Relaxed structures from a DFT study of interstitial H at the C core of the Frank partial of vacancy type in SiC (P63mc)

They can include metastable forms and reference structures, such as a clean host or a free molecule. Learned potentials proposed many of the starting structures, and made any amorphous part.

The defect in the dipole's cell (C360HSi360, charge +3), relaxed in r2SCAN:
721
Lattice="15.9459 -19.0004 0.0069 16.0182 19.0004 0.1043 0 0 12.3107" pbc="T T T"
Si 17.694 -13.536 0.034
C 17.713 -11.623 0.041
Si 15.999 -5.937 0.042
Si 12.592 -3.369 0.04
Si 3.462 0.329 0.012
C 3.55 2.272 0.028
Si 21.259 -10.864 0.064
C 21.257 -8.983 0.059
Si 19.476 -8.425 0.05
C 19.491 -6.541 0.059
Si 21.244 -5.863 0.067
C 16.054 -4.066 0.065
C 21.264 -3.998 0.08
Si 17.814 -3.441 0.081
C 17.893 -1.567 0.114
C 12.741 -1.539 0.101
Si 11.045 -0.917 0.116
Si 16.157 -0.941 0.108
Si 21.361 -0.915 0.13
C 11.035 0.88 0.136
C 16.129 0.924 0.134
Si 14.394 1.542 0.124
C 8.955 2.839 0.108
Si 5.335 3.038 0.07
C 14.286 3.401 0.111
C 19.487 3.42 0.128
Si 10.728 3.74 0.107
Si 21.242 3.99 0.129
Si 16.028 4.056 0.113
C 5.348 4.947 0.062
C 10.678 5.594 0.094
Si 7.104 5.769 0.08
C 21.27 5.848 0.094
C 16.004 5.928 0.099
Si 12.455 6.372 0.094
Si 17.767 6.573 0.097
C 7.124 7.666 0.07
C 12.467 8.251 0.082
Si 10.661 8.683 0.077
Si 15.993 9.081 0.079
C 10.667 10.566 0.063
Si 9.237 1.006 0.221
Si 19.539 1.552 0.185
C 21.279 0.912 0.276
H 7.207 -1.243 1.033
C 8.052 -3.398 1.324
C 25.268 0.456 1.348
Si 8.007 -5.285 1.422
Si 6.085 0.529 1.388
C 16.76 -16.74 1.537
C 13.224 -14.041 1.522
Si 15.02 -13.484 1.545
C 9.729 -11.113 1.512
Si 13.285 -10.833 1.538
C 13.276 -8.944 1.542
C 7.951 -8.406 1.484
Si 11.528 -8.174 1.519
C 11.548 -6.295 1.517
C 6.187 -5.682 1.477
Si 9.867 -3.072 1.523
C 2.645 -2.885 1.476
Si 4.471 -2.28 1.473
Si 24.22 -1.094 1.534
Si 0.755 0.337 1.513
Si 27.189 0.529 1.496
C 18.599 -14.175 1.578
Si 20.376 -13.465 1.608
C 15.04 -11.57 1.557
C 20.392 -11.555 1.603
Si 18.598 -10.976 1.584
C 18.602 -9.084 1.585
C 23.929 -8.743 1.604
Si 16.834 -8.455 1.572
Si 22.122 -8.297 1.6
C 16.858 -6.568 1.582
C 22.127 -6.432 1.604
Si 13.365 -5.855 1.554
Si 18.621 -5.936 1.598
Si 23.871 -5.711 1.598
C 18.662 -4.064 1.617
C 13.432 -4.004 1.58
C 23.853 -3.888 1.593
Si 15.213 -3.43 1.605
Si 20.408 -3.406 1.625
Si 25.501 -2.982 1.592
C 29.114 -2.93 1.579
C 15.309 -1.564 1.642
Si 13.59 -0.935 1.641
C 4.387 -0.319 1.553
C 30.878 -0.302 1.587
C 6.27 2.438 1.63
C 27.358 2.515 1.58
Si 2.627 2.909 1.564
Si 29.177 3.027 1.606
Si 8.007 3.327 1.645
C 11.665 3.3 1.649
Si 23.869 3.794 1.574
Si 13.405 3.983 1.647
C 8.017 5.222 1.625
C 23.927 5.638 1.586
C 13.363 5.833 1.635
C 18.635 5.931 1.639
Si 25.748 5.992 1.604
Si 9.771 6.099 1.63
Si 15.122 6.536 1.635
Si 20.41 6.507 1.631
C 9.796 7.98 1.618
Si 7.982 8.382 1.609
C 15.122 8.423 1.621
C 20.416 8.39 1.613
Si 23.993 8.706 1.598
Si 13.33 8.942 1.618
Si 18.656 9.08 1.616
C 13.322 10.844 1.604
C 18.649 10.982 1.604
Si 11.515 11.3 1.6
Si 22.21 11.402 1.597
Si 16.865 11.638 1.603
C 11.501 13.223 1.59
C 16.855 13.563 1.591
Si 13.227 14.093 1.586
Si 18.653 14.183 1.589
Si 14.975 16.759 1.581
C 20.503 -1.545 1.662
C 10.021 -1.228 1.662
Si 18.744 -0.939 1.659
C 13.567 0.91 1.662
C 18.7 0.925 1.712
Si 11.83 1.487 1.676
Si 16.961 1.561 1.677
C 16.89 3.436 1.655
C 22.085 3.357 1.673
Si 18.637 4.056 1.662
C 8.826 -0.155 1.768
Si 22.162 1.515 1.853
C 7.427 -0.711 1.98
Si 7.235 -2.57 2.823
Si 24.484 1.268 2.831
C 14.027 -16.69 3.042
Si 8.862 -7.886 3.02
C 8.865 -5.993 2.982
Si 10.693 -5.616 3.049
Si 5.336 -4.948 3.014
C 5.383 -2.974 2.992
Si 15.852 -16.086 3.071
C 15.9 -14.165 3.086
Si 17.693 -13.535 3.112
Si 12.375 -13.305 3.06
C 17.712 -11.623 3.119
C 12.382 -11.395 3.073
Si 15.938 -10.966 3.101
Si 21.259 -10.863 3.143
Si 10.637 -10.588 3.054
C 15.943 -9.074 3.105
C 21.258 -8.982 3.137
C 10.611 -8.7 3.053
Si 14.188 -8.378 3.087
Si 19.477 -8.425 3.128
Si 24.802 -8.039 3.142
C 14.216 -6.502 3.095
C 19.491 -6.541 3.136
C 24.805 -6.167 3.137
Si 15.999 -5.937 3.12
Si 21.244 -5.863 3.144
Si 26.522 -5.27 3.135
C 16.054 -4.066 3.142
C 10.757 -3.75 3.066
Si 12.593 -3.368 3.117
Si 22.998 -3.319 3.13
C 26.493 -3.321 3.129
Si 28.167 -2.323 3.112
C 23.164 -1.424 3.102
C 1.691 -0.308 3.058
C 28.057 -0.271 3.061
Si 3.513 0.34 3.095
Si 29.947 0.36 3.115
C 3.553 2.271 3.11
C 24.689 3.086 3.095
Si 26.538 3.317 3.125
C 5.35 4.93 3.148
C 26.593 5.236 3.143
Si 23.069 6.321 3.133
C 7.124 7.664 3.149
C 23.074 8.194 3.136
Si 21.321 8.951 3.148
C 10.666 10.566 3.141
C 21.31 10.844 3.138
C 15.979 10.986 3.144
Si 14.181 11.556 3.14
Si 19.547 11.59 3.14
C 14.155 13.499 3.127
C 19.548 13.519 3.129
Si 15.94 14.193 3.128
C 15.911 16.124 3.121
Si 17.733 16.764 3.128
C 21.265 -3.998 3.158
Si 17.814 -3.441 3.159
C 17.893 -1.567 3.192
C 12.743 -1.538 3.178
Si 11.049 -0.911 3.185
Si 16.156 -0.941 3.185
Si 21.361 -0.915 3.208
C 11.048 0.885 3.225
C 16.128 0.924 3.211
Si 14.392 1.542 3.203
C 8.959 2.844 3.188
Si 5.339 3.001 3.158
C 14.285 3.401 3.188
C 19.487 3.42 3.205
Si 10.727 3.741 3.186
Si 21.242 3.99 3.207
Si 16.028 4.055 3.191
C 10.679 5.595 3.171
Si 7.101 5.765 3.16
C 21.27 5.848 3.172
C 16.004 5.928 3.176
Si 12.455 6.373 3.172
Si 17.767 6.573 3.175
C 12.467 8.251 3.159
C 17.768 8.466 3.158
Si 10.661 8.683 3.155
Si 15.993 9.081 3.157
Si 9.248 1.006 3.261
Si 19.539 1.552 3.262
C 21.279 0.912 3.354
C 8.059 -3.388 4.4
C 25.268 0.456 4.426
Si 8.005 -5.283 4.497
C 16.758 -16.74 4.614
C 13.224 -14.041 4.6
Si 15.02 -13.484 4.623
C 15.04 -11.57 4.635
C 9.728 -11.113 4.59
Si 13.284 -10.833 4.616
C 13.276 -8.944 4.62
Si 16.834 -8.454 4.649
C 7.951 -8.405 4.561
Si 11.528 -8.174 4.596
C 11.547 -6.293 4.594
Si 13.365 -5.855 4.632
C 6.187 -5.679 4.554
Si 9.88 -3.088 4.601
C 2.647 -2.883 4.557
Si 4.477 -2.283 4.551
Si 24.22 -1.094 4.612
C 4.435 -0.324 4.643
Si 0.751 0.337 4.583
Si 27.189 0.529 4.574
Si 2.625 2.909 4.639
C 18.598 -14.175 4.655
Si 20.374 -13.463 4.68
C 20.391 -11.553 4.68
Si 18.597 -10.976 4.662
C 18.601 -9.084 4.663
C 23.929 -8.743 4.682
Si 22.123 -8.297 4.678
C 16.858 -6.568 4.659
C 22.127 -6.432 4.682
Si 18.621 -5.936 4.676
Si 23.871 -5.712 4.676
C 18.662 -4.064 4.694
C 13.432 -4.004 4.657
C 23.853 -3.888 4.671
Si 15.213 -3.43 4.682
Si 20.408 -3.406 4.703
Si 25.501 -2.982 4.669
C 29.113 -2.93 4.656
C 15.308 -1.564 4.72
C 20.504 -1.546 4.739
C 10.042 -1.25 4.74
Si 13.589 -0.934 4.72
Si 18.744 -0.939 4.737
C 30.875 -0.302 4.662
C 13.569 0.911 4.744
C 6.292 2.394 4.7
C 27.358 2.514 4.658
Si 29.177 3.027 4.684
Si 8.015 3.323 4.718
C 11.666 3.302 4.728
C 16.89 3.436 4.733
Si 23.869 3.794 4.652
Si 13.407 3.984 4.725
Si 18.637 4.056 4.739
C 8.017 5.219 4.704
C 23.927 5.638 4.663
C 13.364 5.834 4.713
C 18.635 5.931 4.717
Si 25.748 5.992 4.682
Si 9.771 6.099 4.707
Si 15.123 6.536 4.712
Si 20.41 6.507 4.708
C 9.796 7.98 4.696
Si 7.982 8.382 4.687
C 15.122 8.423 4.699
C 20.416 8.39 4.69
Si 23.993 8.706 4.676
Si 13.33 8.942 4.696
Si 18.656 9.08 4.694
C 13.322 10.844 4.681
C 18.649 10.983 4.682
Si 11.515 11.3 4.678
Si 22.21 11.403 4.674
Si 16.866 11.638 4.68
C 11.501 13.223 4.668
C 16.855 13.564 4.669
Si 13.227 14.093 4.663
Si 18.654 14.184 4.667
Si 14.974 16.759 4.658
C 8.835 -0.26 4.788
C 18.7 0.925 4.789
Si 11.834 1.489 4.752
Si 16.961 1.561 4.755
C 22.085 3.357 4.751
Si 22.162 1.515 4.931
C 7.528 -0.715 5.12
Si 6.106 0.489 5.074
Si 7.246 -2.583 5.885
Si 24.484 1.268 5.908
C 14.028 -16.69 6.12
Si 15.852 -16.087 6.15
Si 12.374 -13.305 6.137
Si 10.637 -10.588 6.131
C 10.611 -8.7 6.13
Si 8.861 -7.884 6.098
C 8.864 -5.99 6.058
Si 10.694 -5.618 6.128
Si 5.338 -4.947 6.093
C 10.758 -3.753 6.148
C 5.39 -2.969 6.069
C 1.666 -0.312 6.127
C 28.059 -0.271 6.14
C 15.901 -14.165 6.165
Si 17.693 -13.536 6.19
C 17.713 -11.623 6.197
C 12.381 -11.395 6.151
Si 15.938 -10.966 6.178
Si 21.259 -10.864 6.221
C 15.943 -9.075 6.182
C 21.258 -8.983 6.215
Si 14.188 -8.379 6.164
Si 19.477 -8.425 6.206
Si 24.802 -8.04 6.22
C 14.217 -6.502 6.172
C 19.491 -6.541 6.214
C 24.805 -6.167 6.214
Si 15.999 -5.937 6.197
Si 21.244 -5.863 6.222
Si 26.522 -5.27 6.213
C 16.055 -4.066 6.219
C 21.264 -3.998 6.236
Si 12.594 -3.37 6.195
Si 17.814 -3.441 6.236
Si 22.997 -3.319 6.208
C 26.493 -3.321 6.207
Si 28.167 -2.323 6.19
C 23.164 -1.424 6.18
Si 3.464 0.328 6.171
Si 29.95 0.36 6.193
C 3.55 2.269 6.183
Si 5.337 3.025 6.228
C 24.688 3.086 6.173
Si 26.538 3.317 6.203
C 5.349 4.938 6.218
C 26.593 5.236 6.221
C 10.678 5.594 6.249
Si 7.104 5.767 6.236
C 21.27 5.848 6.25
Si 23.069 6.321 6.211
Si 12.455 6.373 6.249
C 7.124 7.664 6.226
C 23.074 8.193 6.214
C 12.467 8.251 6.237
C 17.768 8.466 6.236
Si 10.661 8.682 6.232
Si 21.322 8.951 6.225
Si 15.993 9.081 6.235
C 10.667 10.566 6.218
C 21.311 10.844 6.216
C 15.979 10.986 6.221
Si 14.18 11.556 6.218
Si 19.548 11.591 6.218
C 14.155 13.498 6.205
C 19.549 13.521 6.207
Si 15.938 14.192 6.206
C 15.907 16.122 6.198
Si 17.726 16.758 6.205
C 17.894 -1.567 6.269
C 12.741 -1.539 6.257
Si 11.046 -0.918 6.272
Si 16.158 -0.941 6.262
Si 21.361 -0.915 6.286
C 11.035 0.879 6.295
C 16.13 0.925 6.289
Si 14.396 1.543 6.28
Si 19.539 1.552 6.34
C 8.956 2.838 6.263
C 14.286 3.401 6.266
C 19.486 3.42 6.283
Si 10.731 3.741 6.262
Si 21.242 3.99 6.284
Si 16.029 4.056 6.269
C 16.004 5.928 6.254
Si 17.767 6.573 6.252
C 21.279 0.912 6.431
Si 9.241 1.009 6.376
C 8.057 -3.382 7.474
Si 6.114 0.452 7.547
C 25.268 0.456 7.503
C 7.95 -8.407 7.638
C 6.188 -5.678 7.632
Si 8.006 -5.28 7.575
C 2.641 -2.887 7.633
Si 4.467 -2.283 7.629
C 16.76 -16.741 7.692
C 18.599 -14.177 7.733
C 13.224 -14.041 7.677
Si 15.02 -13.484 7.7
C 15.039 -11.57 7.712
C 9.728 -11.113 7.667
Si 18.598 -10.977 7.74
Si 13.285 -10.833 7.694
C 18.602 -9.085 7.74
C 13.276 -8.944 7.697
Si 16.834 -8.455 7.727
Si 11.529 -8.175 7.673
C 16.858 -6.568 7.737
C 11.55 -6.296 7.671
Si 13.366 -5.856 7.709
C 13.435 -4.005 7.734
C 23.853 -3.888 7.748
Si 9.874 -3.079 7.679
Si 25.501 -2.982 7.747
C 29.113 -2.93 7.734
Si 24.219 -1.094 7.689
C 4.391 -0.329 7.707
C 30.878 -0.302 7.742
Si 0.756 0.336 7.669
Si 27.189 0.529 7.652
C 27.357 2.515 7.736
Si 2.628 2.907 7.72
Si 23.869 3.794 7.73
C 23.927 5.638 7.741
C 11.501 13.223 7.745
C 16.854 13.563 7.747
Si 13.227 14.093 7.741
Si 18.653 14.182 7.745
Si 14.975 16.759 7.736
Si 20.377 -13.469 7.763
C 20.393 -11.557 7.758
C 23.929 -8.743 7.759
Si 22.123 -8.297 7.756
C 22.127 -6.431 7.76
Si 18.621 -5.936 7.753
Si 23.871 -5.711 7.753
C 18.662 -4.064 7.772
Si 15.214 -3.431 7.759
Si 20.408 -3.406 7.781
C 15.31 -1.564 7.796
C 20.504 -1.546 7.817
C 10.027 -1.238 7.819
Si 13.591 -0.935 7.796
Si 18.744 -0.939 7.815
C 13.568 0.91 7.817
Si 11.832 1.487 7.831
Si 16.962 1.561 7.833
C 6.282 2.404 7.774
Si 29.177 3.027 7.762
Si 8.007 3.32 7.798
C 11.665 3.3 7.804
C 16.89 3.436 7.811
C 22.085 3.357 7.829
Si 13.407 3.984 7.803
Si 18.637 4.056 7.817
C 8.018 5.217 7.78
C 13.363 5.833 7.79
C 18.635 5.931 7.794
Si 25.748 5.992 7.76
Si 9.771 6.098 7.785
Si 15.122 6.536 7.79
Si 20.41 6.507 7.786
C 9.796 7.979 7.773
Si 7.982 8.381 7.765
C 15.122 8.423 7.776
C 20.416 8.39 7.768
Si 23.992 8.705 7.753
Si 13.33 8.942 7.773
Si 18.657 9.08 7.771
C 13.322 10.844 7.759
C 18.649 10.983 7.759
Si 11.515 11.3 7.755
Si 22.211 11.404 7.752
Si 16.865 11.638 7.758
C 8.812 -0.207 7.906
C 18.7 0.925 7.867
Si 22.162 1.515 8.009
C 7.461 -0.701 8.205
Si 7.231 -2.545 8.944
Si 24.484 1.268 8.986
C 8.868 -5.997 9.13
C 5.385 -2.968 9.145
C 14.027 -16.69 9.197
Si 15.852 -16.086 9.227
C 15.9 -14.165 9.242
Si 12.375 -13.305 9.215
C 12.382 -11.395 9.228
Si 10.638 -10.589 9.209
C 10.612 -8.701 9.208
Si 14.188 -8.379 9.242
Si 8.863 -7.888 9.173
Si 10.696 -5.62 9.203
Si 5.338 -4.944 9.17
C 10.762 -3.755 9.22
C 1.692 -0.308 9.211
C 28.057 -0.271 9.217
Si 17.693 -13.536 9.267
C 17.712 -11.623 9.274
Si 15.938 -10.966 9.256
Si 21.259 -10.863 9.297
C 15.943 -9.075 9.26
C 21.258 -8.983 9.292
Si 19.477 -8.426 9.283
Si 24.802 -8.04 9.297
C 14.216 -6.502 9.25
C 19.491 -6.541 9.292
C 24.805 -6.167 9.292
Si 15.999 -5.937 9.275
Si 21.244 -5.863 9.3
Si 26.522 -5.27 9.29
C 16.054 -4.066 9.298
C 21.264 -3.998 9.313
Si 12.596 -3.37 9.271
Si 17.814 -3.441 9.314
Si 22.998 -3.319 9.285
C 26.493 -3.321 9.284
Si 28.167 -2.323 9.267
C 17.893 -1.567 9.347
C 12.745 -1.54 9.331
C 23.164 -1.424 9.258
Si 11.053 -0.914 9.342
Si 16.157 -0.942 9.341
Si 3.518 0.338 9.253
Si 29.947 0.36 9.27
C 3.556 2.268 9.263
C 8.957 2.838 9.343
Si 5.348 2.985 9.308
C 24.689 3.086 9.251
Si 26.538 3.317 9.28
C 14.285 3.401 9.344
Si 10.727 3.74 9.341
Si 16.028 4.055 9.346
C 5.354 4.921 9.298
C 26.593 5.236 9.299
C 10.678 5.594 9.326
Si 7.102 5.763 9.314
C 21.27 5.848 9.327
C 16.004 5.928 9.332
Si 23.069 6.321 9.289
Si 12.455 6.372 9.327
Si 17.767 6.573 9.33
C 7.124 7.662 9.303
C 23.074 8.193 9.291
C 12.467 8.25 9.315
C 17.768 8.466 9.313
Si 10.661 8.682 9.31
Si 21.322 8.951 9.303
Si 15.992 9.081 9.313
C 10.666 10.566 9.296
C 21.31 10.844 9.293
C 15.979 10.986 9.299
Si 14.181 11.556 9.295
Si 19.548 11.591 9.295
C 14.155 13.498 9.283
C 19.55 13.521 9.284
Si 15.939 14.193 9.284
C 15.91 16.124 9.276
Si 17.732 16.763 9.284
Si 21.361 -0.915 9.363
C 11.045 0.882 9.374
C 16.128 0.924 9.366
Si 9.247 1.005 9.428
Si 14.393 1.542 9.358
Si 19.539 1.552 9.418
C 19.487 3.42 9.361
Si 21.242 3.99 9.362
C 21.279 0.912 9.509
C 8.068 -3.405 10.525
Si 8.009 -5.293 10.644
C 25.268 0.456 10.581
C 9.729 -11.113 10.745
C 7.952 -8.406 10.715
C 11.548 -6.294 10.75
C 6.189 -5.681 10.708
C 2.647 -2.883 10.712
Si 4.477 -2.278 10.705
Si 0.751 0.337 10.738
Si 27.189 0.529 10.73
C 16.759 -16.74 10.768
C 18.599 -14.175 10.809
C 13.224 -14.042 10.755
Si 15.02 -13.484 10.778
Si 20.376 -13.465 10.831
C 15.04 -11.57 10.79
C 20.392 -11.555 10.832
Si 18.598 -10.976 10.816
Si 13.285 -10.833 10.771
C 18.602 -9.084 10.818
C 13.276 -8.944 10.775
C 23.929 -8.743 10.837
Si 16.834 -8.455 10.804
Si 22.123 -8.298 10.833
Si 11.528 -8.174 10.752
C 16.858 -6.568 10.814
C 22.127 -6.432 10.837
Si 13.365 -5.855 10.787
Si 18.621 -5.936 10.831
Si 23.871 -5.712 10.831
C 18.662 -4.064 10.85
C 13.432 -4.004 10.813
C 23.853 -3.888 10.826
Si 15.213 -3.43 10.838
Si 9.884 -3.092 10.752
Si 25.501 -2.982 10.825
C 29.113 -2.93 10.811
Si 24.22 -1.094 10.767
C 4.433 -0.321 10.8
C 30.875 -0.302 10.816
C 27.358 2.515 10.814
Si 2.627 2.909 10.793
Si 29.177 3.027 10.84
Si 23.869 3.794 10.807
C 23.927 5.638 10.819
Si 25.748 5.992 10.837
Si 7.982 8.382 10.841
C 20.416 8.39 10.845
Si 23.993 8.706 10.831
Si 18.656 9.08 10.849
C 13.322 10.844 10.837
C 18.649 10.983 10.836
Si 11.515 11.3 10.833
Si 22.21 11.402 10.829
Si 16.866 11.638 10.835
C 11.501 13.223 10.823
C 16.855 13.564 10.824
Si 13.227 14.093 10.819
Si 18.655 14.185 10.822
Si 14.974 16.759 10.813
Si 20.408 -3.406 10.858
C 15.309 -1.564 10.875
C 20.503 -1.546 10.895
C 10.047 -1.253 10.891
Si 13.589 -0.934 10.875
Si 18.744 -0.939 10.892
C 8.841 -0.26 10.931
C 13.568 0.911 10.897
C 18.7 0.925 10.944
Si 11.833 1.489 10.908
Si 16.961 1.561 10.91
C 6.292 2.403 10.857
Si 8.012 3.324 10.876
C 11.665 3.302 10.882
C 16.89 3.436 10.888
C 22.085 3.357 10.906
Si 13.406 3.984 10.881
Si 18.637 4.056 10.895
C 8.018 5.22 10.858
C 13.364 5.834 10.868
C 18.635 5.931 10.872
Si 9.771 6.099 10.863
Si 15.122 6.536 10.868
Si 20.41 6.507 10.864
C 9.797 7.979 10.851
C 15.122 8.423 10.854
Si 13.33 8.942 10.851
Si 22.162 1.515 11.087
C 7.526 -0.726 11.213
Si 6.112 0.495 11.25
Si 7.25 -2.627 11.994
Si 24.484 1.268 12.064
C 8.865 -5.993 12.212
Si 5.338 -4.952 12.248
C 5.39 -2.976 12.218
C 14.028 -16.69 12.275
Si 15.853 -16.086 12.304
C 15.901 -14.165 12.319
Si 12.375 -13.305 12.293
C 12.382 -11.395 12.306
Si 15.938 -10.966 12.333
Si 10.637 -10.588 12.287
C 15.943 -9.074 12.338
C 10.611 -8.701 12.286
Si 14.188 -8.379 12.32
Si 8.862 -7.886 12.252
C 14.216 -6.502 12.328
Si 10.693 -5.617 12.284
C 10.756 -3.752 12.304
Si 28.167 -2.323 12.345
C 23.164 -1.424 12.335
C 1.664 -0.311 12.282
C 28.059 -0.271 12.295
Si 29.95 0.36 12.348
C 24.689 3.086 12.328
Si 24.802 -8.04 12.375
C 24.805 -6.167 12.37
Si 26.522 -5.27 12.368
Si 22.997 -3.319 12.363
C 26.493 -3.321 12.362
Si 26.538 3.317 12.358
C 26.593 5.236 12.376
Si 23.069 6.321 12.366
C 23.074 8.193 12.369
C 17.768 8.466 12.391
Si 21.322 8.95 12.38
C 21.311 10.843 12.37
C 15.979 10.986 12.377
Si 14.18 11.556 12.373
Si 19.548 11.59 12.373
C 14.155 13.498 12.36
C 19.549 13.519 12.361
Si 15.938 14.192 12.361
C 15.908 16.122 12.354
Si 17.727 16.76 12.359
